Relaxed structures from a DFT study of interstitial B at the 30° Shockley partial in Si (Fd-3m)

They can include metastable forms and reference structures, such as a clean host or a free molecule. Learned potentials proposed many of the starting structures, and made any amorphous part.

The defect in the perfect supercell (BSi576, charge -1), relaxed in r2SCAN:
577
Lattice="20.0042 -18.8602 0 20.0042 18.8602 0 0 0 15.3993" pbc="T T T"
Si 26.73 -9.415 0.005
Si 20.005 -7.07 0.001
Si 15.559 -6.287 -0.001
Si 22.227 -6.283 0
Si 15.56 -3.929 -0.001
Si 22.229 -3.926 0
Si 4.444 -3.145 -0.002
Si 17.782 -3.14 -0.001
Si 24.45 -3.136 0.001
Si 17.781 -0.782 -0.001
Si 24.449 -0.78 0.001
Si 6.668 -0.001 -0.002
Si 13.337 0.002 -0.001
Si 20.005 0.003 -0.001
Si 6.67 2.356 -0.001
Si 13.337 2.36 -0.001
Si 20.003 2.361 -0.001
Si 8.897 3.132 0.004
Si 22.226 3.147 -0.001
Si 15.558 3.151 0
Si 8.904 5.486 0.009
Si 15.555 5.51 -0.002
Si 22.225 5.504 -0.001
Si 11.127 6.279 0.001
Si 17.779 6.294 -0.001
Si 11.16 8.631 0.023
Si 22.222 12.574 -0.001
Si 26.594 -6.977 0.059
Si 28.97 -6.259 0.053
Si 18.893 -15.716 1.922
Si 18.896 -13.358 1.922
Si 25.564 -13.355 1.92
Si 14.448 -12.577 1.922
Si 21.119 -12.57 1.92
Si 14.449 -10.219 1.922
Si 21.122 -10.211 1.921
Si 27.801 -10.215 1.93
Si 10.002 -9.432 1.923
Si 16.672 -9.431 1.922
Si 23.346 -9.428 1.918
Si 30.013 -9.418 1.908
Si 10.001 -7.074 1.923
Si 16.67 -7.073 1.924
Si 23.314 -7.072 1.938
Si 12.224 -6.288 1.923
Si 18.892 -6.285 1.926
Si 32.264 -6.288 1.865
Si 5.556 -3.931 1.923
Si 12.226 -3.931 1.923
Si 18.893 -3.926 1.925
Si 25.557 -3.897 1.938
Si 32.225 -3.935 1.915
Si 7.779 -3.145 1.923
Si 14.448 -3.143 1.924
Si 21.116 -3.14 1.925
Si 27.789 -3.141 1.923
Si 34.449 -3.149 1.915
Si 1.109 -0.786 1.922
Si 7.78 -0.787 1.923
Si 14.448 -0.785 1.924
Si 21.115 -0.782 1.925
Si 27.786 -0.787 1.922
Si 34.451 -0.792 1.92
Si 3.332 0.001 1.922
Si 10.005 -0.005 1.926
Si 16.67 0.005 1.925
Si 23.338 0.006 1.927
Si 30.017 -0.025 1.908
Si 36.673 -0.002 1.922
Si 30.011 2.338 1.916
Si 3.334 2.359 1.921
Si 10.007 2.35 1.927
Si 16.668 2.363 1.924
Si 23.337 2.362 1.925
Si 36.675 2.356 1.922
Si 5.557 3.147 1.921
Si 12.228 3.142 1.927
Si 18.892 3.148 1.924
Si 25.562 3.144 1.923
Si 32.23 3.137 1.92
Si 12.228 5.499 1.928
Si 18.89 5.506 1.923
Si 25.56 5.501 1.923
Si 32.23 5.495 1.922
Si 7.782 6.288 1.923
Si 14.441 6.316 1.914
Si 21.113 6.291 1.924
Si 27.784 6.284 1.923
Si 21.112 8.648 1.923
Si 27.784 8.642 1.923
Si 14.44 8.682 1.905
Si 16.668 9.439 1.923
Si 23.336 9.432 1.923
Si 16.64 11.794 1.904
Si 23.334 11.789 1.923
Si 18.87 12.574 1.915
Si 25.558 12.572 1.924
Si 18.888 14.931 1.921
Si 21.111 15.716 1.923
Si 30.046 -7.065 1.96
Si 25.512 -6.243 2.01
Si 20.005 -16.502 3.847
Si 22.228 -15.714 3.847
Si 15.56 -13.361 3.847
Si 22.23 -13.356 3.846
Si 17.783 -12.573 3.847
Si 24.453 -12.569 3.845
Si 11.114 -10.219 3.847
Si 17.783 -10.216 3.848
Si 24.454 -10.211 3.845
Si 13.336 -9.433 3.847
Si 20.006 -9.428 3.847
Si 26.676 -9.428 3.845
Si 13.337 -7.075 3.848
Si 8.888 -6.288 3.849
Si 15.559 -6.287 3.849
Si 8.891 -3.931 3.848
Si 15.56 -3.929 3.849
Si 28.898 -3.924 3.849
Si 35.559 -3.929 3.845
Si 4.443 -3.143 3.848
Si 11.115 -3.147 3.849
Si 31.123 -3.148 3.845
Si 4.445 -0.785 3.847
Si 11.116 -0.79 3.85
Si 31.119 -0.792 3.847
Si 37.785 -0.786 3.847
Si -0.001 0 3.847
Si 6.668 0.001 3.847
Si 26.674 0.002 3.848
Si 33.341 -0.004 3.846
Si 6.67 2.36 3.846
Si 20.003 2.362 3.85
Si 26.673 2.359 3.848
Si 33.341 2.353 3.847
Si 8.893 3.144 3.847
Si 28.9 3.133 3.843
Si 35.563 3.141 3.847
Si 15.556 3.157 3.846
Si 8.896 5.503 3.846
Si 15.552 5.519 3.842
Si 22.224 5.505 3.849
Si 28.897 5.493 3.845
Si 11.116 6.294 3.849
Si 17.778 6.294 3.848
Si 24.448 6.289 3.848
Si 31.119 6.283 3.847
Si 24.448 8.646 3.848
Si 11.116 8.653 3.84
Si 17.779 8.651 3.847
Si 13.339 9.44 3.846
Si 20.001 9.435 3.848
Si 26.672 9.427 3.848
Si 13.337 11.795 3.826
Si 19.991 11.792 3.842
Si 26.669 11.786 3.849
Si 15.559 12.573 3.848
Si 22.217 12.574 3.845
Si 22.224 14.932 3.847
Si 17.778 15.716 3.847
Si 19.995 -7.07 3.856
Si 26.681 -7.069 3.878
Si 22.215 -6.285 3.863
Si 28.904 -6.279 3.86
Si 22.228 -3.926 3.851
Si 17.782 -3.14 3.851
Si 24.448 -3.127 3.863
Si 17.781 -0.781 3.851
Si 24.447 -0.773 3.856
Si 13.338 0 3.85
Si 20.005 0.004 3.851
Si 13.338 2.358 3.851
Si 22.226 3.148 3.85
Si 18.893 -15.717 5.772
Si 18.895 -13.359 5.772
Si 25.564 -13.356 5.771
Si 14.448 -12.575 5.772
Si 21.117 -12.571 5.771
Si 14.447 -10.218 5.772
Si 21.117 -10.213 5.772
Si 27.789 -10.21 5.767
Si 10.002 -9.433 5.772
Si 16.669 -9.43 5.772
Si 23.341 -9.428 5.771
Si 10.001 -7.075 5.772
Si 16.668 -7.073 5.777
Si 23.342 -7.07 5.78
Si 30.009 -7.069 5.779
Si 12.224 -6.29 5.772
Si 18.889 -6.285 5.781
Si 25.567 -6.285 5.8
Si 32.234 -6.288 5.776
Si 5.555 -3.93 5.772
Si 12.227 -3.933 5.772
Si 18.893 -3.927 5.775
Si 25.563 -3.927 5.78
Si 32.228 -3.932 5.774
Si 7.779 -3.144 5.772
Si 14.449 -3.144 5.774
Si 21.117 -3.141 5.777
Si 27.785 -3.141 5.773
Si 34.451 -3.147 5.773
Si 1.111 -0.785 5.772
Si 7.78 -0.786 5.772
Si 14.449 -0.786 5.774
Si 21.116 -0.783 5.776
Si 27.784 -0.784 5.774
Si 34.451 -0.789 5.773
Si 3.334 0.001 5.772
Si 10.004 -0.001 5.772
Si 16.668 0.01 5.774
Si 23.338 0.008 5.781
Si 30.009 -0.005 5.773
Si 36.673 -0.002 5.773
Si 3.335 2.359 5.772
Si 10.005 2.356 5.771
Si 16.666 2.371 5.774
Si 23.337 2.364 5.777
Si 30.007 2.352 5.773
Si 36.675 2.356 5.772
Si 5.558 3.146 5.772
Si 12.226 3.148 5.774
Si 25.561 3.147 5.772
Si 32.23 3.139 5.773
Si 18.891 3.15 5.774
Si 12.225 5.507 5.774
Si 18.888 5.508 5.774
Si 25.56 5.503 5.772
Si 32.23 5.497 5.772
Si 7.783 6.291 5.77
Si 14.446 6.298 5.774
Si 21.111 6.293 5.773
Si 27.786 6.279 5.773
Si 27.785 8.639 5.772
Si 14.445 8.656 5.774
Si 21.112 8.651 5.773
Si 10.008 9.433 5.769
Si 16.67 9.435 5.774
Si 23.336 9.432 5.773
Si 16.667 11.791 5.775
Si 23.328 11.79 5.773
Si 18.889 12.575 5.774
Si 25.554 12.573 5.773
Si 18.889 14.932 5.773
Si 21.113 15.717 5.773
Si 20.005 -16.503 7.697
Si 22.227 -15.715 7.697
Si 15.56 -13.361 7.697
Si 22.229 -13.357 7.697
Si 17.782 -12.573 7.697
Si 24.452 -12.57 7.696
Si 11.113 -10.219 7.698
Si 17.781 -10.215 7.696
Si 24.454 -10.211 7.697
Si 13.335 -9.433 7.698
Si 20.002 -9.428 7.696
Si 26.677 -9.422 7.688
Si 13.333 -7.075 7.699
Si 20.011 -7.07 7.702
Si 26.673 -7.065 7.728
Si 8.889 -6.288 7.697
Si 15.555 -6.288 7.699
Si 22.238 -6.287 7.711
Si 28.896 -6.286 7.698
Si 8.891 -3.93 7.697
Si 15.559 -3.93 7.699
Si 22.231 -3.929 7.701
Si 28.895 -3.928 7.697
Si 35.559 -3.929 7.702
Si 4.443 -3.144 7.697
Si 11.115 -3.147 7.696
Si 17.781 -3.139 7.699
Si 24.456 -3.146 7.709
Si 31.12 -3.15 7.702
Si 4.445 -0.786 7.697
Si 11.117 -0.791 7.695
Si 17.78 -0.781 7.698
Si 24.452 -0.786 7.702
Si 31.119 -0.794 7.7
Si 37.785 -0.787 7.698
Si -0.001 0 7.697
Si 6.668 0 7.697
Si 13.338 0.002 7.697
Si 20.004 0.004 7.7
Si 26.673 0.005 7.698
Si 33.341 -0.005 7.699
Si 6.67 2.358 7.696
Si 13.338 2.36 7.698
Si 20.003 2.362 7.699
Si 26.672 2.36 7.697
Si 33.34 2.353 7.698
Si 8.893 3.142 7.695
Si 28.899 3.133 7.703
Si 35.563 3.141 7.698
Si 15.556 3.158 7.702
Si 22.225 3.152 7.699
Si 8.894 5.5 7.693
Si 15.551 5.52 7.707
Si 22.224 5.508 7.698
Si 28.897 5.493 7.7
Si 11.115 6.294 7.699
Si 17.778 6.295 7.7
Si 24.448 6.29 7.697
Si 31.118 6.283 7.698
Si 24.448 8.646 7.697
Si 11.115 8.653 7.698
Si 17.778 8.652 7.701
Si 13.338 9.441 7.703
Si 20.001 9.435 7.7
Si 26.672 9.428 7.697
Si 13.333 11.797 7.728
Si 19.991 11.792 7.706
Si 26.67 11.786 7.696
Si 15.556 12.573 7.702
Si 22.217 12.574 7.701
Si 22.224 14.932 7.698
Si 17.778 15.716 7.699
Si 18.892 -15.717 9.622
Si 18.894 -13.359 9.622
Si 25.564 -13.358 9.621
Si 14.448 -12.577 9.623
Si 21.117 -12.571 9.622
Si 14.447 -10.219 9.622
Si 21.114 -10.213 9.619
Si 27.788 -10.218 9.602
Si 10.002 -9.432 9.623
Si 16.669 -9.431 9.622
Si 23.334 -9.423 9.618
Si 30.004 -9.413 9.615
Si 10 -7.074 9.623
Si 16.669 -7.073 9.622
Si 23.364 -7.066 9.633
Si 30.024 -7.055 9.611
Si 12.223 -6.289 9.623
Si 18.89 -6.285 9.622
Si 5.556 -3.931 9.622
Si 12.225 -3.931 9.623
Si 18.893 -3.926 9.623
Si 25.567 -3.943 9.63
Si 32.223 -3.937 9.631
Si 34.448 -3.151 9.63
Si 7.779 -3.144 9.622
Si 14.448 -3.143 9.623
Si 21.116 -3.141 9.624
Si 27.78 -3.137 9.619
Si 1.109 -0.787 9.623
Si 7.78 -0.787 9.621
Si 14.448 -0.785 9.623
Si 21.116 -0.783 9.623
Si 27.784 -0.784 9.62
Si 34.451 -0.793 9.625
Si 3.332 0 9.622
Si 10.006 -0.007 9.618
Si 16.669 0.005 9.623
Si 23.338 0.008 9.622
Si 30.017 -0.025 9.637
Si 36.672 -0.003 9.623
Si 10.008 2.348 9.614
Si 30.011 2.338 9.629
Si 3.334 2.358 9.622
Si 16.669 2.363 9.623
Si 23.337 2.364 9.621
Si 36.674 2.354 9.623
Si 5.557 3.144 9.621
Si 12.227 3.147 9.621
Si 18.892 3.149 9.624
Si 25.561 3.146 9.622
Si 32.23 3.137 9.624
Si 12.225 5.506 9.624
Si 18.89 5.506 9.624
Si 25.56 5.503 9.622
Si 32.23 5.495 9.623
Si 7.783 6.286 9.617
Si 14.44 6.317 9.634
Si 21.113 6.292 9.624
Si 27.784 6.284 9.623
Si 21.113 8.649 9.624
Si 27.784 8.642 9.623
Si 14.435 8.684 9.646
Si 16.666 9.439 9.625
Si 23.337 9.431 9.623
Si 16.638 11.794 9.645
Si 23.335 11.789 9.623
Si 18.87 12.574 9.633
Si 25.559 12.572 9.622
Si 18.888 14.931 9.625
Si 21.112 15.716 9.623
Si 25.6 -6.302 9.685
Si 32.25 -6.292 9.69
Si 20.003 -16.505 11.547
Si 22.225 -15.718 11.547
Si 15.56 -13.363 11.548
Si 22.228 -13.36 11.546
Si 17.782 -12.574 11.547
Si 24.451 -12.573 11.545
Si 11.114 -10.218 11.547
Si 17.783 -10.216 11.546
Si 24.443 -10.215 11.537
Si 26.671 -9.459 11.523
Si 13.337 -9.432 11.547
Si 20.005 -9.428 11.546
Si 13.336 -7.074 11.548
Si 20.002 -7.07 11.545
Si 8.889 -6.288 11.548
Si 15.559 -6.287 11.548
Si 22.224 -6.286 11.543
Si 8.891 -3.93 11.547
Si 15.56 -3.929 11.548
Si 22.23 -3.927 11.547
Si 28.911 -3.912 11.53
Si 4.444 -3.145 11.547
Si 11.114 -3.145 11.547
Si 17.782 -3.14 11.549
Si 24.451 -3.132 11.54
Si 4.445 -0.787 11.547
Si 11.115 -0.788 11.547
Si 17.781 -0.782 11.548
Si 24.449 -0.778 11.544
Si 37.783 -0.79 11.549
Si 6.668 -0.001 11.546
Si 13.337 0.001 11.547
Si 20.005 0.003 11.549
Si 26.674 0.002 11.546
Si 33.341 2.35 11.549
Si 6.67 2.357 11.546
Si 13.337 2.359 11.546
Si 20.003 2.361 11.549
Si 26.672 2.358 11.546
Si 8.9 3.128 11.538
Si 22.226 3.147 11.548
Si 28.898 3.137 11.548
Si 35.562 3.139 11.548
Si 15.558 3.151 11.547
Si 8.907 5.479 11.526
Si 15.556 5.51 11.548
Si 22.225 5.504 11.548
Si 28.896 5.496 11.547
Si 11.119 6.291 11.547
Si 17.779 6.294 11.548
Si 24.449 6.288 11.548
Si 31.118 6.284 11.547
Si 24.448 8.645 11.548
Si 11.14 8.652 11.518
Si 20 9.434 11.548
Si 26.672 9.428 11.548
Si 19.998 11.791 11.549
Si 26.67 11.786 11.548
Si 22.222 12.574 11.547
Si 22.225 14.931 11.547
Si 17.776 15.714 11.549
Si 20 18.858 11.548
Si 26.759 -7.096 11.644
Si 28.981 -6.259 11.56
Si 35.56 -3.936 11.558
Si 31.152 -3.194 11.594
Si 31.133 -0.827 11.565
Si 33.341 -0.008 11.551
Si 17.777 8.652 11.55
Si 13.335 9.509 11.572
Si 15.504 12.569 11.573
Si 13.234 11.883 11.752
Si 27.78 -10.333 13.402
Si 30.371 -6.887 13.387
Si 18.888 -15.723 13.472
Si 18.894 -13.363 13.472
Si 25.543 -13.379 13.472
Si 14.448 -12.575 13.472
Si 21.117 -12.572 13.471
Si 14.449 -10.218 13.472
Si 21.121 -10.213 13.47
Si 10.002 -9.432 13.472
Si 16.672 -9.43 13.472
Si 23.341 -9.423 13.465
Si 10.001 -7.074 13.472
Si 16.671 -7.072 13.473
Si 23.328 -7.066 13.468
Si 12.225 -6.288 13.473
Si 18.894 -6.285 13.473
Si 25.536 -6.254 13.487
B 32.319 -6.257 13.479
Si 32.248 -4.177 13.47
Si 5.556 -3.93 13.472
Si 12.226 -3.931 13.473
Si 18.894 -3.927 13.473
Si 25.555 -3.906 13.466
Si 34.411 -3.188 13.474
Si 7.779 -3.144 13.472
Si 14.448 -3.143 13.473
Si 21.117 -3.141 13.473
Si 27.785 -3.142 13.454
Si 1.107 -0.79 13.472
Si 7.78 -0.786 13.472
Si 14.448 -0.785 13.473
Si 21.116 -0.783 13.474
Si 27.787 -0.787 13.469
Si 34.436 -0.821 13.472
Si 3.329 -0.007 13.472
Si 10.003 -0.002 13.472
Si 16.67 0.005 13.473
Si 23.339 0.003 13.473
Si 30.014 -0.011 13.471
Si 36.66 -0.019 13.472
Si 3.327 2.348 13.472
Si 30.009 2.348 13.472
Si 36.669 2.344 13.472
Si 10.005 2.355 13.472
Si 16.668 2.364 13.473
Si 23.338 2.36 13.473
Si 5.548 3.129 13.473
Si 12.226 3.145 13.471
Si 18.892 3.148 13.473
Si 25.562 3.143 13.472
Si 32.23 3.14 13.472
Si 12.229 5.502 13.471
Si 18.89 5.506 13.473
Si 25.561 5.501 13.473
Si 32.23 5.497 13.472
Si 7.781 6.182 13.463
Si 14.447 6.299 13.473
Si 21.113 6.291 13.473
Si 27.785 6.283 13.472
Si 21.112 8.648 13.473
Si 27.784 8.641 13.472
Si 14.438 8.655 13.472
Si 10.091 9.413 13.5
Si 16.662 9.44 13.472
Si 23.336 9.431 13.473
Si 16.661 11.799 13.475
Si 23.334 11.789 13.473
Si 18.885 12.573 13.473
Si 25.558 12.573 13.473
Si 18.89 14.93 13.473
Si 21.111 15.714 13.472
Si 28.302 -8.041 14.072
Si 13.238 11.88 15.198
Si 31.161 -3.191 15.348
Si 20.004 -16.503 15.396
Si 22.227 -15.715 15.396
Si 15.561 -13.362 15.396
Si 22.233 -13.355 15.395
Si 17.783 -12.574 15.396
Si 24.454 -12.565 15.396
Si 11.114 -10.218 15.397
Si 17.785 -10.216 15.397
Si 24.465 -10.202 15.386
Si 13.337 -9.432 15.397
Si 20.008 -9.428 15.396
Si 13.336 -7.074 15.398
Si 8.889 -6.288 15.397
Si 8.891 -3.93 15.397
Si 28.91 -3.892 15.383
Si 35.561 -3.936 15.389
Si 11.114 -3.145 15.398
Si 4.445 -0.787 15.397
Si 11.115 -0.787 15.398
Si 31.133 -0.825 15.379
Si 37.783 -0.79 15.396
Si 26.675 -0.002 15.395
Si 33.342 -0.007 15.392
Si 26.673 2.356 15.397
Si 33.342 2.351 15.395
Si 28.898 3.137 15.396
Si 35.563 3.14 15.396
Si 28.896 5.495 15.397
Si 24.449 6.288 15.397
Si 31.118 6.284 15.397
Si 24.448 8.645 15.397
Si 17.776 8.651 15.396
Si 20 9.433 15.397
Si 26.672 9.428 15.397
Si 13.344 9.504 15.376
Si 19.998 11.791 15.397
Si 26.671 11.786 15.397
Si 15.505 12.569 15.378
Si 22.225 14.931 15.397
Si 17.776 15.715 15.396
Si 20.001 18.859 15.396
